Relaxed point defects in FeIr4 (I4/m)

Each is one defect in a periodic cell, named by the atoms that it adds and removes. Nearby atoms may have rearranged, and its site needn't be the most stable one. Unless it was free, the lattice is the bulk crystal's, which may come from another functional.

Mg in place of one Fe atom (Fe11Ir48Mg, net moment 3.5 μB), relaxed in r2SCAN:
60
Lattice="-6.0006 -6.0093 -3.8312 -9.0211 3.0248 1.9156 3.0003 3.0047 -9.5781" pbc="T T T"
Ir -3.626 -1.171 -11.479
Fe -2.998 -3.004 -9.588
Ir -5.386 -1.801 -9.575
Ir -7.81 -0.61 -9.576
Ir -1.794 -0.613 -9.577
Ir -10.199 0.643 -9.563
Ir -4.213 0.63 -9.573
Ir -6.633 1.819 -9.582
Ir -0.618 1.816 -9.576
Ir -4.794 -3.617 -7.662
Ir -7.212 -2.373 -7.666
Ir -9.631 -1.185 -7.662
Ir -3.619 -1.191 -7.664
Fe -6.008 0.015 -7.66
Fe -0.001 -0.001 -7.66
Ir -8.399 1.201 -7.655
Ir -2.391 1.205 -7.659
Ir -4.815 2.405 -7.664
Ir -7.246 3.614 -7.663
Ir -1.202 3.629 -7.66
Ir -3.611 4.812 -7.662
Ir 1.173 2.38 -7.645
Ir -6.627 -4.176 -5.763
Ir -11.397 -1.792 -5.754
Ir -4.214 0.629 -5.751
Fe -9.008 -2.994 -5.745
Fe -2.999 -3.003 -5.75
Ir -5.387 -1.8 -5.749
Ir -7.807 -0.609 -5.743
Ir -1.796 -0.614 -5.749
Ir -10.225 0.634 -5.745
Ir -6.634 1.82 -5.745
Ir -0.624 1.812 -5.74
Fe -3.013 3.014 -5.748
Ir -5.394 4.196 -5.73
Ir -8.411 -4.792 -3.832
Ir -10.82 -3.608 -3.834
Ir -4.775 -3.594 -3.83
Ir -13.194 -2.36 -3.848
Ir -7.207 -2.385 -3.829
Ir -9.63 -1.185 -3.835
Ir -3.622 -1.181 -3.839
Fe -6.013 0.005 -3.834
Fe -0.002 -0.001 -3.821
Ir -8.402 1.211 -3.829
Ir -2.39 1.206 -3.831
Ir -4.809 2.393 -3.828
Ir -7.227 3.638 -3.832
Fe -9.01 -2.997 -1.918
Fe -3 -3.005 -1.916
Ir -11.403 -1.796 -1.917
Ir -5.388 -1.799 -1.912
Ir -7.808 -0.609 -1.92
Ir -1.823 -0.622 -1.931
Ir -10.227 0.634 -1.917
Ir -4.212 0.631 -1.918
Ir -6.635 1.821 -1.919
Fe -6.012 0.012 0.002
Mg 0 0 0
Ir -8.395 1.191 -0.015

Mg in place of one Ir atom (Fe12Ir47Mg, net moment 0.3 μB), relaxed in r2SCAN:
60
Lattice="-6.0006 -6.0093 -3.8312 -9.0211 3.0248 1.9156 3.0003 3.0047 -9.5781" pbc="T T T"
Ir -3.628 -1.194 -11.484
Fe -2.999 -3.004 -9.579
Ir -5.396 -1.805 -9.572
Ir -7.816 -0.599 -9.576
Ir -1.803 -0.616 -9.596
Ir -10.225 0.622 -9.553
Ir -4.215 0.63 -9.58
Ir -6.63 1.824 -9.576
Ir -0.619 1.818 -9.574
Fe -8.997 3.039 -9.541
Ir -7.205 -2.381 -7.667
Ir -9.625 -1.191 -7.653
Ir -3.618 -1.187 -7.666
Fe -6.009 0.008 -7.655
Ir -8.398 1.214 -7.661
Ir -2.391 1.205 -7.663
Ir -4.803 2.404 -7.658
Ir 1.204 2.389 -7.656
Ir -7.219 3.637 -7.655
Ir -1.213 3.634 -7.661
Ir -3.641 4.854 -7.664
Fe -6.041 6 -7.661
Ir -4.801 -3.623 -7.646
Ir -6.621 -4.197 -5.754
Ir -5.391 -1.787 -5.76
Ir -10.227 0.639 -5.753
Ir -0.617 1.812 -5.753
Fe -9.019 3.022 -5.751
Fe -3.009 3.02 -5.755
Fe -9.014 -2.985 -5.749
Ir -11.403 -1.791 -5.749
Ir -7.803 -0.608 -5.746
Ir -1.791 -0.614 -5.749
Ir -4.198 0.626 -5.737
Ir -6.627 1.815 -5.743
Ir -5.4 4.213 -5.74
Ir -13.226 -2.388 -3.859
Fe -11.989 0.031 -3.867
Ir -8.381 -4.804 -3.83
Ir -10.814 -3.61 -3.835
Mg -4.795 -3.592 -3.831
Ir -7.262 -2.387 -3.832
Ir -9.644 -1.175 -3.836
Ir -3.607 -1.175 -3.833
Fe -6.005 -0.012 -3.823
Ir -8.404 1.209 -3.829
Ir -2.39 1.219 -3.838
Ir -4.805 2.399 -3.831
Ir -7.225 3.636 -3.831
Fe -9.024 -2.993 -1.917
Ir -11.394 -1.809 -1.913
Ir -5.394 -1.79 -1.901
Ir -7.814 -0.613 -1.918
Ir -1.794 -0.614 -1.915
Ir -10.251 0.628 -1.916
Ir -4.204 0.62 -1.922
Ir -6.628 1.804 -1.928
Fe -9.016 3.023 -1.912
Fe -6.008 0.004 -0.005
Ir -8.403 1.205 -0.003
